Relaxed crystal structures

CaAlSiN3 (P21), relaxed in HSE06:
{"group": "P2_1", "cell": {"a": 5.686, "b": 5.035, "c": 5.663, "beta": 120.33}, "sites": [["Ca", "2a", 0.6904, 0, 0.6851], ["Al", "2a", 0.3315, 0.0315, 0.9846], ["Si", "2a", 0.9835, 0.0282, 0.3336], ["N", "2a", 0.9221, 0.3702, 0.3542], ["N", "2a", 0.3259, 0.3949, 0.9099], ["N", "2a", 0.7599, 0.4937, 0.7431]]}
